Relaxed structures from a DFT study of these cases:
- the reaction HfCp(NMe2)3 → C11H22HfN3* + H* (by C-H scission; HfCp(NMe2)3 = (cyclopentadienyl)tris(dimethylamido)hafnium) at a full inhibitor layer of pyridine (bound by pyridine → C5H4N* + ½ H2; 4.7 per nm²), less one molecule per cell, on bare W(110)
- (cyclopentadienyl)tris(dimethylamido)hafnium adsorbed on a full inhibitor layer of pyridine (bound by pyridine → C5H4N* + ½ H2; 4.7 per nm²), less one molecule per cell, on bare W(110)
- the reaction HfCp(NMe2)3 → Hf(C5H5)(NMe2)2* + NMe2* (HfCp(NMe2)3 = (cyclopentadienyl)tris(dimethylamido)hafnium) at a full inhibitor layer of pyridine (bound by pyridine → C5H4N* + ½ H2; 4.7 per nm²), less one molecule per cell, on bare W(110)
- the reaction [C5H4N]* + HfCp(NMe2)3 → NMe2* + [C5H4N]Hf(C5H5)(NMe2)2* (HfCp(NMe2)3 = (cyclopentadienyl)tris(dimethylamido)hafnium) at a full inhibitor layer of pyridine (bound by pyridine → C5H4N* + ½ H2; 4.7 per nm²), less one molecule per cell, on bare W(110)
- the reaction [C5H4N]* + HfCp(NMe2)3 → NMe2* + [C5H4N]Hf(C5H5)(NMe2)2* (HfCp(NMe2)3 = (cyclopentadienyl)tris(dimethylamido)hafnium) at a full inhibitor layer of pyridine (bound by pyridine → C5H4N* + ½ H2; 4.7 per nm²) on bare W(110)
- the reaction HfCp(NMe2)3 → C11H22HfN3* + H* (by C-H scission; HfCp(NMe2)3 = (cyclopentadienyl)tris(dimethylamido)hafnium) at a full inhibitor layer of pyridine (bound by pyridine → C5H4N* + ½ H2; 4.7 per nm²) on bare W(110)
- (cyclopentadienyl)tris(dimethylamido)hafnium adsorbed on a full inhibitor layer of pyridine (bound by pyridine → C5H4N* + ½ H2; 4.7 per nm²) on bare W(110)
- the reaction HfCp(NMe2)3 → Hf(C5H5)(NMe2)2* + NMe2* (HfCp(NMe2)3 = (cyclopentadienyl)tris(dimethylamido)hafnium) at a full inhibitor layer of pyridine (bound by pyridine → C5H4N* + ½ H2; 4.7 per nm²) on bare W(110)

They can include metastable forms and reference structures, such as a clean host or a free molecule. Learned potentials proposed many of the starting structures, and made any amorphous part.

A slab (C41H47HfN9W84), relaxed in r2SCAN+rVV10 with the first 42 atoms held:
182
Lattice="12.9382 0 0 -5.9863 11.47 0 0 0 30" pbc="T T F"
W 3.862 0.273 6
W 11.586 0.819 6
W 6.373 1.365 6
W 1.159 1.912 6
W 8.883 2.458 6
W 3.669 3.004 6
W -1.545 3.55 6
W 6.179 4.096 6
W 0.965 4.643 6
W 8.69 5.189 6
W 3.476 5.735 6
W -1.738 6.281 6
W 5.986 6.827 6
W 0.772 7.374 6
W 8.497 7.92 6
W 3.283 8.466 6
W -1.931 9.012 6
W 5.793 9.558 6
W 0.579 10.104 6
W -4.635 10.651 6
W 3.09 11.197 6
W 0 0 8.235
W 7.724 0.546 8.235
W 2.51 1.092 8.235
W 10.235 1.639 8.235
W 5.021 2.185 8.235
W -0.193 2.731 8.235
W 7.531 3.277 8.235
W 2.317 3.823 8.235
W 10.042 4.37 8.235
W 4.828 4.916 8.235
W -0.386 5.462 8.235
W 7.338 6.008 8.235
W 2.124 6.554 8.235
W -3.09 7.101 8.235
W 4.635 7.647 8.235
W -0.579 8.193 8.235
W 7.145 8.739 8.235
W 1.931 9.285 8.235
W -3.283 9.832 8.235
W 4.441 10.378 8.235
W -0.772 10.924 8.235
W 3.671 3.017 10.437
W 6.189 4.072 10.449
W -4.63 10.625 10.45
W 3.855 0.273 10.478
W 11.579 0.81 10.492
W 6.371 1.357 10.481
W 1.146 1.891 10.465
W 8.872 2.452 10.471
W -1.541 3.558 10.501
W 0.981 4.634 10.452
W 8.689 5.198 10.483
W 3.482 5.75 10.469
W -1.743 6.277 10.48
W 5.995 6.823 10.486
W 0.765 7.371 10.484
W 8.505 7.939 10.46
W 3.289 8.462 10.494
W -1.908 9.011 10.47
W 5.801 9.542 10.452
W 0.577 10.114 10.479
W 3.106 11.189 10.457
W 2.483 1.093 12.58
W 5.012 2.216 12.645
W 2.329 3.787 12.571
W 4.801 4.882 12.649
W 7.322 6.007 12.583
W -3.074 7.116 12.647
W 6.909 11.449 12.647
W 7.8 0.565 12.699
W 10.242 1.673 12.685
W -0.174 2.776 12.702
W 7.522 3.292 12.655
W 9.979 4.379 12.667
W -0.28 5.453 12.728
W 2.15 6.565 12.746
W 4.665 7.692 12.681
W -0.592 8.247 12.655
W 7.123 8.714 12.72
W 1.843 9.328 12.669
W -3.267 9.869 12.732
W 4.439 10.391 12.697
W -0.849 10.931 12.705
H 1.025 5.833 14.014
N 5.461 0.905 14.342
C 6.721 1.623 14.252
N -2.69 5.753 14.336
C -1.418 6.441 14.258
C -0.3 1.15 14.422
C 4.646 6.037 14.423
N 11.466 1.935 14.46
N 3.491 6.844 14.492
C 2.302 10.362 14.528
C -3.963 9.492 14.733
N 3.674 10.574 14.681
N 7.65 9.12 14.767
H 1.891 3.986 15.267
C 7.145 2.345 15.425
H 8.14 2.778 15.404
C -1.024 7.199 15.421
H -0.056 7.692 15.395
H 3.742 0.542 15.456
C 4.69 1.065 15.484
H 10.249 3.229 15.542
H 6.336 5.306 15.528
H 8.564 5.279 15.451
C 9.492 5.843 15.487
H 1.366 0.466 15.596
C 0.448 1.041 15.632
C 11.104 2.568 15.623
H -0.061 4.779 15.63
C 5.45 5.928 15.6
H 2.308 8.114 15.635
H 0.433 10.324 15.575
C 3.186 7.483 15.672
C 1.5 10.478 15.686
H 5.919 8.763 15.814
C 6.96 9.043 15.909
C 4.206 10.864 15.882
H 5.277 11.016 15.909
C -3.331 9.714 15.971
H -2.274 9.948 15.974
C 2.31 4.061 16.275
H 3.158 4.743 16.263
C -1.806 7.244 16.545
C 5.118 1.758 16.574
C 6.386 2.404 16.558
H 2.658 3.074 16.577
C -3.036 6.535 16.586
C 0.127 4.84 16.703
C -0.027 1.531 16.821
C -1.192 2.336 16.807
C 5.08 6.5 16.785
C 3.914 7.308 16.814
C 2.045 10.782 16.919
C 3.429 10.977 17.017
C 7.544 9.315 17.135
N 1.283 4.529 17.207
C -4.041 9.652 17.161
H 6.753 2.914 17.442
H -0.684 5.149 17.355
H -1.48 7.801 17.415
H 4.487 1.79 17.454
H 9.262 6.573 17.458
H 11.363 2.789 17.712
H 5.686 6.371 17.676
H 1.179 7.582 17.689
H 3.609 7.828 17.712
H 0.501 1.341 17.75
H 1.407 10.89 17.789
H 6.945 9.263 18.036
H 3.905 11.229 17.957
H -3.541 9.849 18.106
H 4.228 4.145 18.162
C 0.985 7.888 18.718
H 0.101 8.542 18.714
C 3.756 4.123 19.133
H 1.832 8.502 19.06
H 2.945 2.048 19.262
Hf 1.321 4.8 19.348
H 10.548 3.969 19.427
N 0.774 6.737 19.57
C 3.086 3.018 19.717
H -1.562 5.503 19.722
H 11.681 1.896 19.793
H 4.11 6.188 19.881
N -0.347 3.793 19.958
C 3.706 5.201 20.045
C -1.636 4.466 20.054
H 0.448 1.86 20.241
C -0.482 2.412 20.378
C 0.385 7.136 20.911
H -0.565 7.688 20.898
C 2.609 3.422 20.986
H -2.018 4.457 21.086
C 2.988 4.774 21.187
H -0.775 2.337 21.437
H 1.14 7.784 21.382
H 0.24 6.263 21.557
H 2.051 2.816 21.682
H 2.766 5.372 22.058

A slab (C41H47HfN9W84), relaxed in r2SCAN+rVV10 with the first 42 atoms held:
182
Lattice="12.9382 0 0 -5.9863 11.47 0 0 0 30" pbc="T T F"
W 3.862 0.273 6
W 11.586 0.819 6
W 6.373 1.365 6
W 1.159 1.912 6
W 8.883 2.458 6
W 3.669 3.004 6
W -1.545 3.55 6
W 6.179 4.096 6
W 0.965 4.643 6
W 8.69 5.189 6
W 3.476 5.735 6
W -1.738 6.281 6
W 5.986 6.827 6
W 0.772 7.374 6
W 8.497 7.92 6
W 3.283 8.466 6
W -1.931 9.012 6
W 5.793 9.558 6
W 0.579 10.104 6
W -4.635 10.651 6
W 3.09 11.197 6
W 0 0 8.235
W 7.724 0.546 8.235
W 2.51 1.092 8.235
W 10.235 1.639 8.235
W 5.021 2.185 8.235
W -0.193 2.731 8.235
W 7.531 3.277 8.235
W 2.317 3.823 8.235
W 10.042 4.37 8.235
W 4.828 4.916 8.235
W -0.386 5.462 8.235
W 7.338 6.008 8.235
W 2.124 6.554 8.235
W -3.09 7.101 8.235
W 4.635 7.647 8.235
W -0.579 8.193 8.235
W 7.145 8.739 8.235
W 1.931 9.285 8.235
W -3.283 9.832 8.235
W 4.441 10.378 8.235
W -0.772 10.924 8.235
W 3.669 3.018 10.441
W 6.188 4.072 10.449
W 5.802 9.542 10.45
W 3.855 0.271 10.481
W 11.577 0.81 10.491
W 6.369 1.356 10.483
W 1.147 1.891 10.468
W 8.87 2.453 10.472
W -1.543 3.554 10.497
W 0.981 4.63 10.45
W 8.691 5.197 10.482
W 3.477 5.75 10.474
W -1.739 6.279 10.48
W 5.995 6.823 10.486
W 0.767 7.373 10.481
W 8.508 7.939 10.462
W 3.29 8.468 10.49
W -1.907 9.008 10.473
W 0.576 10.114 10.484
W -4.63 10.622 10.452
W 3.105 11.19 10.459
W 2.478 1.098 12.579
W 5.003 2.223 12.647
W 2.315 3.794 12.595
W 7.327 6.007 12.582
W 6.906 11.444 12.646
W 7.794 0.566 12.704
W 10.237 1.669 12.683
W -0.189 2.764 12.701
W 7.52 3.294 12.656
W 9.983 4.38 12.671
W 4.805 4.884 12.652
W -0.308 5.45 12.697
W 2.159 6.562 12.721
W -3.07 7.111 12.653
W 4.668 7.693 12.678
W -0.583 8.234 12.668
W 7.125 8.713 12.725
W 1.847 9.326 12.667
W -3.267 9.863 12.736
W 4.441 10.39 12.696
W -0.853 10.927 12.706
H 1.305 5.294 13.803
C 6.711 1.638 14.248
N 5.452 0.913 14.34
N -2.657 5.759 14.344
C -1.376 6.442 14.263
C -0.299 1.141 14.425
C 4.627 6.048 14.416
N 11.464 1.922 14.459
N 3.474 6.858 14.481
C 2.304 10.367 14.526
C -3.962 9.488 14.738
N 3.679 10.566 14.677
N 7.651 9.115 14.772
C 7.133 2.357 15.424
H 8.119 2.81 15.397
H 1.878 3.793 15.401
C -0.991 7.218 15.414
H -0.024 7.716 15.385
H 3.749 0.519 15.464
C 4.695 1.046 15.494
H 10.23 3.203 15.537
H 6.33 5.342 15.521
H 8.607 5.282 15.474
C 9.531 5.851 15.499
H 1.37 0.473 15.604
C 0.447 1.04 15.637
C 11.092 2.551 15.62
C 5.435 5.95 15.592
H 2.279 8.12 15.62
H 0.436 10.366 15.574
H -0.033 4.671 15.726
C 3.159 7.492 15.66
C 1.505 10.511 15.682
H 5.921 8.754 15.82
C 6.962 9.035 15.915
C 4.215 10.861 15.875
H 5.288 10.997 15.899
C -3.332 9.714 15.977
H -2.276 9.951 15.979
H 3.166 4.727 16.204
C 2.342 4.033 16.362
C -1.781 7.285 16.534
C 5.131 1.719 16.592
C 6.388 2.387 16.568
C -3.001 6.562 16.589
C -0.036 1.528 16.824
C -1.208 2.323 16.807
H 2.745 3.11 16.779
C 0.173 4.83 16.784
C 5.059 6.524 16.774
C 3.884 7.318 16.804
C 2.053 10.836 16.91
C 3.439 11.009 17.006
C 7.544 9.31 17.141
C -4.041 9.649 17.167
N 1.348 4.598 17.283
H -0.627 5.179 17.426
H -1.478 7.886 17.384
H 4.515 1.72 17.482
H 6.762 2.887 17.455
H 9.297 6.608 17.46
H 11.322 2.757 17.71
H 5.671 6.409 17.663
H 3.577 7.83 17.704
H 0.49 1.333 17.753
H 1.414 10.979 17.774
H 3.918 11.277 17.94
H 1.42 8.455 17.978
H 6.945 9.257 18.042
H 4.505 4.074 18.148
H -3.541 9.849 18.111
H 0.37 7.064 18.217
C 0.961 7.823 18.749
C 4.044 4.115 19.125
H 2.786 2.27 19.174
H 0.247 8.438 19.316
Hf 1.788 5.226 19.354
H 0.04 2.846 19.634
N 1.954 7.209 19.619
H 3.278 8.853 19.606
C 3.134 3.168 19.666
H -1.592 3.492 19.817
H 4.826 6.022 19.946
C 4.216 5.142 20.076
C -0.571 3.538 20.219
N -0.046 4.888 20.152
C 2.742 8.199 20.309
H -1.907 5.845 20.418
C -0.905 5.809 20.868
H -0.486 6.814 20.857
H 2.104 8.849 20.925
C 2.75 3.614 20.953
H 3.472 7.725 20.964
C 3.41 4.843 21.201
H -0.612 3.167 21.255
H 2.061 3.118 21.62
H -1.032 5.505 21.918
H 3.307 5.446 22.091

A slab (C30H24N6W84), relaxed in r2SCAN+rVV10 with the first 42 atoms held:
144
Lattice="12.9382 0 0 -5.9863 11.47 0 0 0 25" pbc="T T F"
W 3.862 0.273 6
W 11.586 0.819 6
W 6.373 1.365 6
W 1.159 1.912 6
W 8.883 2.458 6
W 3.669 3.004 6
W -1.545 3.55 6
W 6.179 4.096 6
W 0.965 4.643 6
W 8.69 5.189 6
W 3.476 5.735 6
W -1.738 6.281 6
W 5.986 6.827 6
W 0.772 7.374 6
W 8.497 7.92 6
W 3.283 8.466 6
W -1.931 9.012 6
W 5.793 9.558 6
W 0.579 10.104 6
W -4.635 10.651 6
W 3.09 11.197 6
W 0 0 8.235
W 7.724 0.546 8.235
W 2.51 1.092 8.235
W 10.235 1.639 8.235
W 5.021 2.185 8.235
W -0.193 2.731 8.235
W 7.531 3.277 8.235
W 2.317 3.823 8.235
W 10.042 4.37 8.235
W 4.828 4.916 8.235
W -0.386 5.462 8.235
W 7.338 6.008 8.235
W 2.124 6.554 8.235
W -3.09 7.101 8.235
W 4.635 7.647 8.235
W -0.579 8.193 8.235
W 7.145 8.739 8.235
W 1.931 9.285 8.235
W -3.283 9.832 8.235
W 4.441 10.378 8.235
W -0.772 10.924 8.235
W 3.674 3.018 10.437
W 0.979 4.631 10.444
W 5.802 9.54 10.447
W 3.857 0.272 10.482
W 11.579 0.812 10.493
W 6.374 1.355 10.483
W 1.15 1.893 10.47
W 8.872 2.451 10.475
W -1.541 3.554 10.497
W 6.189 4.072 10.451
W 8.688 5.197 10.482
W 3.475 5.744 10.474
W -1.74 6.283 10.479
W 5.991 6.82 10.487
W 0.762 7.373 10.478
W 8.506 7.939 10.461
W 3.288 8.464 10.493
W -1.907 9.011 10.475
W 0.578 10.113 10.489
W -4.63 10.625 10.451
W 3.109 11.187 10.455
W 2.481 1.108 12.58
W 5.008 2.218 12.635
W 2.312 3.818 12.586
W 7.319 6.001 12.589
W 6.91 11.446 12.649
W 7.802 0.563 12.701
W 10.25 1.675 12.694
W -0.174 2.783 12.686
W 7.527 3.3 12.666
W 9.98 4.387 12.662
W 4.806 4.89 12.667
W -0.298 5.465 12.675
W 2.142 6.545 12.696
W -3.084 7.122 12.654
W 4.665 7.685 12.681
W -0.583 8.225 12.673
W 7.116 8.709 12.716
W 1.854 9.329 12.669
W -3.264 9.867 12.729
W 4.443 10.384 12.682
W -0.853 10.924 12.715
C 6.717 1.61 14.247
N 5.448 0.912 14.344
N -2.639 5.767 14.332
C -1.355 6.437 14.271
C -0.276 1.156 14.427
C 4.525 6.036 14.449
N 11.509 1.968 14.454
N 3.36 6.818 14.481
C 2.327 10.393 14.527
C -3.953 9.426 14.723
N 3.7 10.594 14.67
N 7.658 9.065 14.766
H 3.689 0.647 15.426
C 4.642 1.163 15.445
C 7.14 2.361 15.402
H 8.159 2.733 15.409
H 10.348 3.348 15.495
H 8.627 5.259 15.458
C 9.574 5.787 15.512
C -0.923 7.099 15.471
H 0.053 7.57 15.457
H 1.398 0.485 15.599
C 0.511 1.109 15.617
C 11.211 2.7 15.583
H 6.174 5.319 15.623
H 2.099 8.049 15.58
H 0.466 10.362 15.586
C 5.262 5.904 15.661
C 2.975 7.422 15.653
C 1.536 10.51 15.688
H 5.946 8.659 15.835
C 6.989 8.942 15.918
H -2.24 9.849 15.944
C 4.246 10.875 15.867
H 5.319 11.014 15.885
C -3.297 9.612 15.953
C 5.038 1.938 16.494
C 6.332 2.52 16.495
C -2.902 6.376 16.645
C -1.652 7.053 16.626
C -1.009 2.591 16.735
C 0.134 1.76 16.761
C 4.799 6.418 16.843
C 3.628 7.211 16.831
C 2.093 10.805 16.919
C 3.476 10.993 17.006
C 7.598 9.17 17.139
C -3.986 9.507 17.151
H 4.36 2.079 17.325
H 6.683 3.067 17.362
H 9.432 6.343 17.543
H -1.272 7.517 17.529
H -1.313 3.167 17.6
H 0.723 1.666 17.667
H 3.245 7.672 17.732
H 5.338 6.25 17.769
H 1.464 10.906 17.796
H 3.959 11.234 17.945
H 7.022 9.079 18.052
H -3.472 9.676 18.093
